Relaxed structures: PdS2 on WSeTe

In the stack, the two sheets are strained by up to about 3% to share a cell.

The stack (Pd10S20Se15Te15W15), relaxed in r2SCAN+rVV10:
75
Lattice="12.2354 0 0 0.3442 12.3092 0 0 0 22.2732" pbc="T T F"
Se 5.173 0.267 6.993
Se 8.455 1.09 6.992
Se 11.745 1.912 6.989
Se 2.797 2.737 6.989
Se 6.082 3.553 6.986
Se 9.37 4.376 6.99
Se 0.419 5.194 6.992
Se 3.703 6.019 6.994
Se 6.986 6.841 6.995
Se 10.274 7.663 6.998
Se 1.322 8.48 7
Se 4.611 9.3 7.002
Se 7.894 10.118 6.999
Se 11.182 10.936 6.997
Se 2.23 11.759 6.995
W 12.231 0.008 8.611
W 3.289 0.828 8.608
W 6.566 1.645 8.61
W 9.862 2.459 8.608
W 0.908 3.28 8.611
W 4.201 4.105 8.608
W 7.478 4.926 8.605
W 10.77 5.752 8.61
W 1.815 6.568 8.613
W 5.102 7.39 8.621
W 8.386 8.209 8.621
W 11.672 9.031 8.625
W 2.724 9.85 8.62
W 6.008 10.672 8.624
W 9.295 11.491 8.614
Te 5.165 0.279 10.484
Te 8.448 1.093 10.469
Te 11.743 1.914 10.487
Te 2.802 2.739 10.473
Te 6.09 3.555 10.48
Te 9.37 4.372 10.456
Te 0.422 5.186 10.472
Te 3.7 6.007 10.473
Te 6.987 6.829 10.483
Te 10.272 7.655 10.49
Te 1.326 8.476 10.489
Te 4.609 9.3 10.495
Te 7.899 10.123 10.485
Te 11.18 10.948 10.488
Te 2.228 11.773 10.466
S 9.367 1.112 13.99
S 1.808 1.822 13.998
S 4.524 3.571 13.984
S 9.219 4.296 14.024
S 11.933 6.037 14.003
S 4.401 6.766 13.995
S 7.117 8.494 13.985
S 11.811 9.209 13.992
S 2.294 10.945 14.007
S 6.986 11.676 13.984
Pd 0.308 0.165 14.617
Pd 4.014 1.396 14.608
Pd 7.715 2.629 14.614
Pd 11.427 3.859 14.618
Pd 2.89 5.095 14.61
Pd 6.601 6.322 14.615
Pd 10.297 7.556 14.621
Pd 1.779 8.778 14.62
Pd 5.478 10.018 14.609
Pd 9.188 11.248 14.609
S 6.213 0.973 15.25
S 10.918 1.692 15.275
S 1.39 3.436 15.257
S 6.084 4.154 15.26
S 8.797 5.905 15.286
S 1.265 6.614 15.269
S 3.979 8.364 15.272
S 8.669 9.084 15.263
S 11.384 10.818 15.253
S 3.853 11.541 15.274
